Computed properties of La2Y2Ge2O (I4/mmm)

This crystal was built from La2Y2Sn2O (I4/mmm; itself a constructed crystal) by replacing Sn by Ge.

How was it computed?
r2SCAN: meta-GGA DFT (our DFT code), gave the structure
PBEsol: plane-wave DFT (our DFT code), relaxed for itself

Computing times, on virtual CPUs of a shared AMD EPYC server
Method | k-points | One run
r2SCAN (our DFT code) | 9×9×9 | 84 s on 1 CPU
PBEsol (our DFT code) | 9×9×9 | 52 s on 1 CPU
r2SCAN-L (VASP) | 9×9×9 | not given
LAK (VASP) | 9×9×9 | not given
HSE06 (our DFT code) | 7×7×7 | 54 s on 8 CPUs
HISS (our DFT code) | 7×7×7 | 57 s on 8 CPUs
One run is the wall time to compute the 7-atom cell from scratch, at fixed geometry with those k-points, plus any analysis of its bands, orbitals and charges, which differs between methods.

The resistivity is only the part that phonons cause in a perfect, ordered crystal, by the Boltzmann equation with harmonic phonons and no thermal expansion. In tests, half of 74 compounds measured 1.1 to 2 times r2SCAN's value, or 1.2 to 2.1 times PBEsol's, in part from their defects. A quarter measured more, carbides often several times as much, and a few about a third less than was computed. Oxides are less sure: in IrO₂, both functionals give only about a quarter of a clean crystal's value. With a mean free path under about 3 nm a real metal's resistivity begins to saturate. That is left out, and may be why PBEsol puts titanium's and vanadium's about 25% high. The mean over directions is the inverse of the mean conductivity, and is near a polycrystal's value.

What does the calculation predict?
Property | Method and value
Formation energy (eV/atom) | r2SCAN gives −1.589, PBEsol gives −1.474
Volume per atom (Å³) | r2SCAN gives 24.43, PBEsol gives 23.58
Resistivity from phonons at 300 K (mean over directions), in μΩ cm | PBEsol gives 159.2
Bulk modulus (GPa) | PBEsol gives 81

It has no band gap in r2SCAN, and the states at the Fermi level are mainly La d and Y d. It has none in HSE06 or HISS either.

What is known of its stability?
At 0 K, PBEsol finds no imaginary vibration in a supercell of 189 atoms.

Where are the atoms?
The crystal is tetragonal (I4/mmm). Its primitive cell in POSCAR format:
La2Y2Ge2O
1.0
0 -4.5719 0
-4.5719 0 0
2.286 -2.286 -8.1797
O Y Ge La
1 2 2 2
Direct
0 0 0
0.5 0 0
0 0.5 0
0.3711 0.6289 0.2578
0.6289 0.3711 0.7422
0.1763 0.8237 0.6474
0.8237 0.1763 0.3526